Relaxed crystal structures

CsLi2(NH2)3 (Cmcm), relaxed in r2SCAN+rVV10:
{"group": "Cmcm", "cell": {"a": 8.629, "b": 10.994, "c": 5.36}, "sites": [["Cs", "4c", 0, 0.2052, 0.25], ["Li", "8e", 0.3562, 0, 0], ["N", "4c", 0, 0.5967, 0.25], ["N", "8g", 0.2269, 0.9026, 0.25], ["H", "8g", 0.0913, 0.6559, 0.25], ["H", "8g", 0.1183, 0.9396, 0.25], ["H", "8g", 0.2027, 0.812, 0.25]]}

Li2NH (Pnma), relaxed in r2SCAN+rVV10:
{"group": "Pnma", "cell": {"a": 7.605, "b": 3.565, "c": 4.806}, "sites": [["N", "4c", 0.1452, 0.25, 0.2228], ["H", "4c", 0.0763, 0.25, 0.4074], ["Li", "4c", 0.3967, 0.25, 0.4661], ["Li", "4c", 0.3027, 0.25, -0.0787]]}

Li6WN4 (P42/nmc), relaxed in r2SCAN+rVV10:
{"group": "P4_2/nmc", "origin": 1, "cell": {"a": 6.63, "c": 4.873}, "sites": [["W", "2a", 0, 0, 0], ["N", "8g", 0, 0.2418, 0.2003], ["Li", "8f", 0.2872, 0.2872, 0], ["Li", "4d", 0, 0.5, -0.0782]]}

LiMgN (Fddd), relaxed in r2SCAN+rVV10:
{"group": "Fddd", "origin": 1, "cell": {"a": 7.133, "b": 7.1, "c": 9.912}, "sites": [["Li", "16g", 0, 0, 0.114], ["Mg", "16g", 0, 0, 0.364], ["N", "16e", 0.2649, 0, 0]]}

Li2NH (Cmcm), relaxed in r2SCAN+rVV10:
{"group": "Cmcm", "cell": {"a": 5.187, "b": 4.65, "c": 5.035}, "sites": [["Li", "8e", 0.2223, 0, 0], ["N", "4c", 0, 0.2499, 0.25], ["H", "4c", 0, 0.4712, 0.25]]}

Li3N (P63/mmc), no spin, relaxed in r2SCAN+rVV10:
{"group": "P6_3/mmc", "cell": {"a": 3.516, "c": 6.257}, "sites": [["Li", "2b", 0, 0, 0.25], ["Li", "4f", "1/3", "2/3", 0.5774], ["N", "2c", "1/3", "2/3", 0.25]]}

Li3N (Pm-3m), relaxed in r2SCAN+rVV10:
{"group": "Pm-3m", "cell": {"a": 3.856}, "sites": [["N", "1a", 0, 0, 0], ["Li", "3d", 0.5, 0, 0]]}
